Relaxed surfaces of InTlS2 (R-3m)

Miller indices refer to the conventional cell with roughly a = 3.8 Å, c = 21.9 Å. A slab's termination, or an adsorbate's site, needn't be the most stable one. Unless it was free, the lattice is the bulk crystal's, which may come from another functional.

A (0001) slab (4 In, 8 S and 4 Tl atoms), relaxed in PBEsol:
16
Lattice="3.8443 0 0 0 6.6585 0 0 0 29.0425" pbc="T T F"
Tl 0 0.044 7.538
S 0 2.21 9.441
S 1.922 5.577 9.396
In 1.922 1.135 10.845
In 0 4.419 10.874
S 1.922 3.352 12.301
S 0 6.636 12.292
Tl 1.922 5.568 14.449
Tl 0 2.201 14.594
S 0 4.416 16.742
S 1.922 1.133 16.751
In 1.922 3.349 18.169
In 0 6.634 18.197
S 0 2.191 19.647
S 1.922 5.558 19.601
Tl 1.922 1.065 21.504

A (0001) slab (2 In, 4 S and 2 Tl atoms), relaxed in PBEsol with the first 3 atoms held:
8
Lattice="3.8443 0 0 -1.9221 3.3293 0 0 0 26.8186" pbc="T T F"
In 1.922 1.11 10.861
S 0 0 12.297
Tl 0 2.22 14.521
Tl 0 0 7.357
S 0 2.22 9.231
S 1.922 1.11 16.356
In 0 0 18.048
S 0 2.22 19.265

A (10-14) slab (5 In, 10 S and 5 Tl atoms), relaxed in PBEsol:
20
Lattice="3.8443 0 0 0 8.5619 0 0 0 26.1955" pbc="T T F"
S 0 4.99 7.189
Tl 1.922 2.357 7.272
S 0 8.474 7.532
In 1.922 6.621 7.66
In 0 0.07 10.176
Tl 0 4.314 10.186
S 1.922 6.804 10.188
S 1.922 1.856 10.322
S 0 8.534 12.831
In 1.922 1.726 13.098
Tl 1.922 6.007 13.098
S 0 3.481 13.365
S 1.922 1.596 15.873
In 0 3.382 16.02
S 1.922 5.21 16.008
Tl 0 7.7 16.01
In 1.922 5.393 18.535
S 0 3.54 18.664
Tl 1.922 1.095 18.923
S 0 7.024 19.007

A (10-17) slab (14 In, 28 S and 14 Tl atoms), relaxed in PBEsol:
56
Lattice="7.6886 0 0 -1.9221 10.6746 0 0 0 30.3838" pbc="T T F"
Tl -0.004 7.021 7.301
S 1.886 4.989 8.112
S 5.803 4.965 8.102
S 1.93 1.556 8.626
S 5.758 1.545 8.673
In 0.004 3.259 8.731
In 3.842 3.258 8.698
Tl 1.937 9.894 9.354
Tl 5.75 9.881 9.392
S -0.008 7.594 10.22
S 3.851 7.609 10.25
In 1.933 5.843 10.585
In 5.755 5.834 10.585
S -0.001 4.073 11.138
S 3.844 4.08 11.095
Tl 1.923 1.683 11.746
Tl 5.765 1.693 11.772
S 1.915 10.049 12.511
S 5.773 10.055 12.513
In 3.844 8.265 12.798
In 0 8.275 12.851
S 1.912 6.496 13.122
S 5.776 6.498 13.135
Tl 3.847 4.123 14.145
Tl -0.002 4.168 14.127
S 1.923 1.775 14.962
S 5.766 1.781 14.994
In 3.848 0 15.188
In 7.684 0 15.195
S -0.001 8.899 15.422
S 3.845 8.894 15.389
Tl 5.764 6.552 16.239
Tl 1.924 6.506 16.257
S 3.835 4.177 17.248
S 0.01 4.179 17.261
In 1.922 2.4 17.533
In 5.767 2.409 17.586
S 0.007 0.625 17.873
S 3.838 0.619 17.871
Tl -0.001 8.992 18.638
Tl 3.846 8.981 18.612
S 1.923 6.602 19.246
S 5.767 6.595 19.288
In -0.011 4.832 19.799
In 3.856 4.84 19.799
S 5.759 3.065 20.133
S 1.93 3.081 20.163
Tl -0.015 0.78 21.03
Tl 3.861 0.794 20.992
In 1.918 7.415 21.653
In 5.768 7.417 21.686
S 3.853 9.13 21.711
S -0.008 9.118 21.758
S 0.036 5.686 22.272
S 3.807 5.709 22.281
Tl 1.926 3.654 23.082

A (0 1 -1 11) slab (14 In, 28 S and 14 Tl atoms), relaxed in PBEsol:
56
Lattice="7.6886 0 0 1.9221 14.2344 0 0 0 26.3865" pbc="T T F"
S 3.847 12.797 6.738
S 7.687 12.813 6.731
Tl 7.686 5.694 7.449
S 3.845 8.513 7.992
S 7.688 8.543 7.987
In 3.847 10.949 8.235
In 7.686 11.008 8.271
Tl 1.932 14.073 8.284
Tl 5.758 14.082 8.267
Tl 1.929 2.748 9.206
Tl 5.76 2.74 9.209
S 1.895 5.729 9.676
S 5.794 5.727 9.677
In 1.942 8.328 9.773
In 5.747 8.326 9.775
S 1.925 11.107 9.877
S 5.763 11.106 9.883
S 3.844 2.946 11.343
S 7.689 2.939 11.347
In 7.69 5.581 11.533
In 3.843 5.562 11.554
S 3.845 8.207 11.595
S 7.688 8.253 11.576
Tl 3.835 11.523 12.402
Tl 7.697 11.497 12.38
S 1.921 0.196 13.104
S 5.768 0.195 13.102
In 1.908 2.776 13.194
In 5.781 2.769 13.192
S 5.768 5.349 13.283
S 1.921 5.351 13.284
Tl 1.913 8.283 14.006
Tl 5.776 8.257 13.984
S 1.923 11.527 14.81
S 5.766 11.573 14.791
In 5.768 14.218 14.833
In 1.921 14.199 14.854
S 3.845 2.599 15.043
S 7.688 2.606 15.04
S 3.847 8.674 16.503
S 7.685 8.673 16.509
In 3.864 11.453 16.612
In 7.669 11.452 16.614
S 3.817 14.053 16.709
S 7.716 14.051 16.711
Tl 1.929 2.806 17.178
Tl 5.76 2.798 17.181
Tl 3.853 5.698 18.119
Tl 7.679 5.707 18.102
In 1.925 8.772 18.115
In 5.764 8.831 18.152
S 1.922 11.236 18.4
S 5.765 11.267 18.394
Tl 1.925 14.085 18.938
S 5.764 6.983 19.649
S 1.923 6.966 19.656
